Relaxed surfaces of HfTi2Cr3Ge3 (Amm2)

Miller indices refer to the conventional cell with roughly a = 3.6 Å, b = 11.6 Å, c = 6.7 Å. A slab's termination, or an adsorbate's site, needn't be the most stable one. Unless it was free, the lattice is the bulk crystal's, which may come from another functional.

A (102) slab (15 Cr, 15 Ge, 5 Hf and 10 Ti atoms, net moment 32.7 μB), relaxed in r2SCAN with the first 13 atoms held:
45
Lattice="7.5987 0 0 -1.2091 7.5019 0 0 0 26.0388" pbc="T T F"
Ge 5.824 0.972 11.172
Ge 0.033 5.904 11.172
Ge 2.092 2.456 12.444
Cr 3.67 4.309 12.411
Hf 5.531 6.493 12.851
Cr 1.931 0.063 13.026
Cr -0.246 1.916 13.026
Ti 4.491 1.602 13.424
Ti 0.867 4.688 13.424
Ge 5.906 3.878 13.628
Ge 2.889 6.448 13.628
Ge 0.366 0.43 14.899
Cr 1.944 2.283 14.867
Ge 5.417 6.36 7.27
Cr 0.608 0.714 7.579
Hf 2.585 3.035 8.089
Cr 5.314 4.021 8.141
Cr 3.124 5.886 8.141
Ge 2.957 0.396 8.574
Ti 5.514 1.153 8.596
Ge -0.079 2.982 8.574
Ti 0.261 5.627 8.596
Cr 5.462 6.412 9.839
Ge 3.864 4.537 10.053
Hf 0.891 1.046 10.387
Cr 3.655 2.104 10.51
Cr 1.496 3.944 10.51
Ti 6.247 3.616 10.96
Ti 2.576 6.743 10.96
Hf 3.854 4.525 15.347
Cr 6.568 5.53 15.578
Cr 4.415 7.364 15.578
Ti 6.771 2.669 15.839
Ti 1.557 7.11 15.839
Ge 4.177 1.884 16.008
Ge 1.196 4.424 16.008
Cr 0.291 0.341 17.366
Ge 5.093 5.98 17.647
Hf 2.13 2.501 17.731
Cr 4.974 3.519 17.833
Cr 2.683 5.47 17.833
Ti 5.031 0.77 18.142
Ti -0.04 5.09 18.142
Ge 7.117 2.472 18.579
Ge 1.308 7.419 18.579

A (131) slab (15 Cr, 15 Ge, 5 Hf and 10 Ti atoms, net moment 33.3 μB), relaxed in r2SCAN with the first 15 atoms held:
45
Lattice="7.6007 0 0 1.2128 7.5013 0 0 0 26.1042" pbc="T T F"
Cr 6.348 1.453 11.233
Ge 1.595 7.105 11.239
Ge 2.405 3.14 12.41
Ge 5.343 5.558 12.478
Hf 3.808 0.785 12.67
Ti 7.431 3.871 12.669
Cr 0.95 1.11 13.064
Cr 7.561 6.749 13.053
Ti 2.768 5.674 13.244
Ge 6.258 1.63 13.694
Cr 4.623 3.48 13.689
Ge 2.405 0.084 14.934
Ge 8.281 5.167 14.866
Hf 2.083 2.812 15.125
Ti 5.706 5.898 15.124
Ge 6.966 6.655 7.425
Ge 1.152 1.58 7.5
Hf 0.704 4.241 7.852
Ti 4.482 7.439 7.945
Cr 3.325 2.7 8.216
Cr 5.564 4.614 8.23
Ti 6.211 1.621 8.426
Ge 3.201 5.159 8.496
Cr 1.597 7.023 8.745
Ge 4.13 1.154 10.021
Ge 7.036 3.54 10.072
Ti 1.521 1.859 10.244
Hf 6.742 6.287 10.227
Cr 1.707 4.717 10.528
Cr 3.885 6.544 10.509
Ti 4.427 3.72 10.742
Cr 4.633 1.296 15.579
Cr 6.808 3.125 15.565
Ti 7.406 0.211 15.686
Ge 4.486 3.736 16.074
Cr 2.834 5.589 16.248
Ge 6.56 7.14 17.448
Ti 2.778 0.306 17.491
Ge 0.741 2.085 17.498
Hf 8.037 4.784 17.545
Ti 5.75 2.21 17.89
Cr 3.008 3.166 17.953
Cr 5.188 5.091 17.972
Cr 1.294 7.375 18.455
Ge 2.901 5.539 18.848

A (122) slab (15 Cr, 15 Ge, 5 Hf and 10 Ti atoms, net moment 34.9 μB), relaxed in r2SCAN with the first 16 atoms held:
45
Lattice="6.6805 0 0 -3.3425 9.27 0 0 0 25.5831" pbc="T T F"
Ge 3.361 0.611 10.926
Ti 6.089 0.633 10.899
Cr 4.159 2.947 10.904
Cr 0.832 7.588 10.897
Ge 3.376 7.312 11.242
Hf 1.967 4.946 11.302
Cr 1.683 2.054 12.021
Ge -0.056 6.074 12.791
Ti -1.375 8.417 12.759
Cr 4.174 1.146 13.157
Ge 3.361 3.44 13.187
Ti -0.591 3.462 13.16
Cr 4.159 5.776 13.164
Ge 0.038 0.87 13.502
Hf 1.967 7.775 13.562
Cr 1.683 4.883 14.281
Cr -1.747 5.852 7.627
Ge 0.033 0.459 8.158
Ge 0.123 7.197 8.45
Ti 5.28 2.738 8.452
Cr 4.276 0.26 8.691
Cr 0.752 4.798 8.679
Ti 2.706 7.155 8.816
Ge 3.284 4.485 8.86
Hf 1.947 2.134 9.102
Cr -1.667 8.472 9.657
Ti -1.363 5.629 10.453
Ge -0.055 3.245 10.575
Ti 1.996 1.97 15.003
Ge -0.052 8.868 15.011
Cr 4.154 3.989 15.437
Ti -0.598 6.261 15.402
Ge 3.358 6.312 15.431
Cr -2.514 8.673 15.507
Ge 0.022 3.664 15.711
Hf 5.28 1.283 15.875
Cr 1.646 7.691 16.587
Ti 1.945 4.748 17.145
Ge 3.3 2.436 17.446
Ti -0.64 9.044 17.504
Cr 0.816 2.072 17.555
Cr -2.426 6.752 17.676
Hf -1.331 4.159 17.947
Ge 3.277 9.053 17.9
Ge 0.082 6.441 18.093

A (140) slab (30 Cr, 30 Ge, 10 Hf and 20 Ti atoms, net moment 71.5 μB), relaxed in r2SCAN with the first 28 atoms held:
90
Lattice="9.8527 0 0 4.5327 12.5735 0 0 0 26.2997" pbc="T T F"
Ti 9.853 2.095 11.29
Ge 2.639 2.625 11.308
Ti 12.119 8.381 11.29
Ge 4.905 8.912 11.308
Cr 7.025 2.803 12.02
Cr 9.292 9.09 12.02
Ti 4.396 4.062 12.75
Ge 2.703 6.154 12.731
Ti 6.663 10.348 12.75
Ge 4.969 12.441 12.731
Hf 7.587 0.189 13.15
Ge 8.908 3.854 13.15
Cr 7.036 5.463 13.137
Hf 9.853 6.475 13.15
Ge 11.174 10.141 13.15
Cr 9.302 11.75 13.137
Cr 1.523 3.898 13.163
Cr 3.79 10.185 13.163
Ti 2.662 1.135 13.55
Ti 4.928 7.422 13.55
Ge 5.301 1.666 13.568
Ge 7.567 7.953 13.568
Cr 9.687 1.844 14.28
Cr 11.953 8.131 14.28
Ti 7.058 3.102 15.01
Ge 5.364 5.195 14.991
Ti 9.324 9.389 15.01
Ge 7.631 11.482 14.991
Cr 4.007 10.963 7.676
Ge 7.258 8.078 8.112
Ge 5.138 1.852 8.165
Ge 6.053 12.2 8.278
Ge 3.543 5.598 8.429
Ti 11.236 12.313 8.411
Ti 8.799 5.997 8.469
Cr 6.098 5.804 8.645
Cr 9.392 1.109 8.713
Hf 2.377 2.205 8.709
Cr 11.57 7.264 8.707
Hf 4.502 8.24 8.727
Cr 8.538 12.142 8.666
Ge 9.861 3.613 8.902
Ge 12.005 9.773 8.901
Ti 7.268 3.046 9.2
Ti 9.415 9.265 9.166
Cr 6.534 10.088 9.572
Cr 4.4 3.742 9.761
Ti 13.871 11.297 10.423
Ge 7.644 0.811 10.525
Ti 11.613 4.996 10.485
Ge 9.885 7.085 10.533
Cr 2.012 0.177 10.744
Cr 4.3 6.416 10.797
Cr 10.901 11.129 10.833
Hf 4.921 1.14 10.91
Ge 6.22 4.842 10.928
Cr 8.699 4.829 10.897
Hf 7.172 7.446 10.888
Ge 8.403 11.081 10.909
Ge 1.789 2.807 15.392
Cr 9.746 4.437 15.429
Hf 2.664 5.489 15.395
Ge 4.028 9.18 15.36
Cr 11.971 10.753 15.446
Hf 4.946 11.815 15.409
Cr 6.506 9.184 15.499
Cr 4.289 2.901 15.56
Ge 7.952 0.704 15.779
Ti 7.55 6.458 15.817
Ge 10.205 6.966 15.76
Ti 5.307 0.181 15.883
Cr 4.716 7.175 16.542
Cr 2.596 0.856 16.73
Ti 9.673 2.15 17.133
Ti 11.955 8.376 17.098
Ge 8.04 4.266 17.391
Ge 10.277 10.397 17.396
Cr 6.814 2.034 17.599
Cr 2.406 3.67 17.637
Hf 5.328 4.68 17.584
Cr 8.999 8.196 17.575
Cr 4.673 9.894 17.639
Hf 7.475 10.733 17.584
Ti 10.328 5.492 17.848
Ge 6.532 8.095 17.871
Ti 12.53 11.809 17.873
Ge 4.346 2.145 18.015
Ge 2.994 6.136 18.155
Ge 5.235 12.397 18.172
Cr 9.639 12.471 18.65
